Relaxed structures: Zn0.75Mg0.25Se/MgS on GaAs(001)

Each layer is strained to the substrate's lattice, and an alloy is one quasirandom cell.

A superlattice of the two layers (Mg29S24Se24Zn19), relaxed in r2SCAN:
96
Lattice="7.9917 0 0 0 7.9917 0 0 0 34.3273" pbc="T T T"
Zn 7.987 -0.001 0.707
Zn 0.004 4.002 0.721
Mg 4.002 3.988 0.72
Zn 3.99 7.983 0.727
Se 1.979 0.009 2.139
Se 6.006 0.004 2.148
Se 1.939 3.991 2.191
Se 6.061 3.993 2.202
Zn 1.958 1.987 3.596
Zn 6.033 1.985 3.6
Zn 1.964 6.01 3.569
Zn 6.031 6.009 3.588
Se 3.987 5.997 4.932
Se 3.993 1.997 4.956
Se 0.004 1.992 5.088
Se 0.016 6.002 5.057
Zn 0.021 4.015 6.515
Mg 3.984 4.009 6.494
Zn 0.02 7.975 6.51
Mg 3.985 7.981 6.494
Se 1.943 0.002 8.02
Se 1.95 3.994 8.037
Se 6.046 4.055 7.974
Se 6.052 7.945 7.961
Zn 1.96 1.984 9.469
Mg 6.037 1.995 9.453
Zn 1.963 6.008 9.457
Zn 6.031 6.013 9.453
Se 3.998 6.038 10.833
Se 3.949 1.944 10.887
Se 0.001 5.994 10.933
Se 0.054 2.004 10.996
Zn 3.979 7.971 12.341
Zn 0.023 4.016 12.397
Mg 3.989 4.003 12.358
Zn 0.015 7.977 12.382
Se 6.044 4 13.842
Se 2.007 7.977 13.808
Se 5.985 7.986 13.779
Se 1.961 4.007 13.871
Zn 1.989 1.978 15.245
Zn 6.002 1.979 15.23
Zn 6.002 6.011 15.242
Zn 1.99 6.011 15.268
Se 4 1.992 16.652
Se 7.987 1.982 16.668
Se 4.003 5.998 16.665
Se 7.984 6.008 16.681
Mg 3.997 0.003 18.229
Mg 7.988 0.002 18.246
Mg 3.997 3.992 18.22
Mg 7.988 3.992 18.22
S 2.003 0.001 19.649
S 1.999 3.994 19.635
S 5.99 3.994 19.64
S 5.986 0.001 19.653
Mg 1.997 2 21.057
Mg 5.99 2 21.06
Mg 1.997 5.99 21.055
Mg 5.989 5.99 21.057
S 3.992 1.999 22.468
S 7.99 1.998 22.465
S 3.992 5.992 22.467
S 7.99 5.993 22.463
Mg 3.992 3.996 23.877
Mg 7.989 3.996 23.876
Mg 3.992 7.991 23.877
Mg 7.989 7.991 23.876
S 1.995 -0.001 25.286
S 5.991 -0.001 25.285
S 1.995 3.996 25.284
S 5.991 3.996 25.283
Mg 1.996 1.999 26.696
Mg 5.99 1.999 26.695
Mg 1.996 5.992 26.696
Mg 5.99 5.992 26.696
S 3.993 2 28.106
S 7.989 2.004 28.101
S 3.993 5.99 28.106
S 7.989 5.986 28.101
Mg 3.993 0 29.514
Mg 7.989 -0.001 29.499
Mg 3.993 3.995 29.525
Mg 7.989 3.995 29.525
S 1.987 -0.001 30.908
S 1.995 3.995 30.938
S 5.99 3.995 30.938
S 6 7.991 30.908
Mg 1.985 1.981 32.336
Mg 6.003 1.981 32.335
Mg 1.987 6.008 32.332
Mg 6.001 6.009 32.332
S 3.995 1.935 33.719
S 3.994 6.047 33.721
S 7.989 2.001 33.755
S 7.989 5.994 33.754
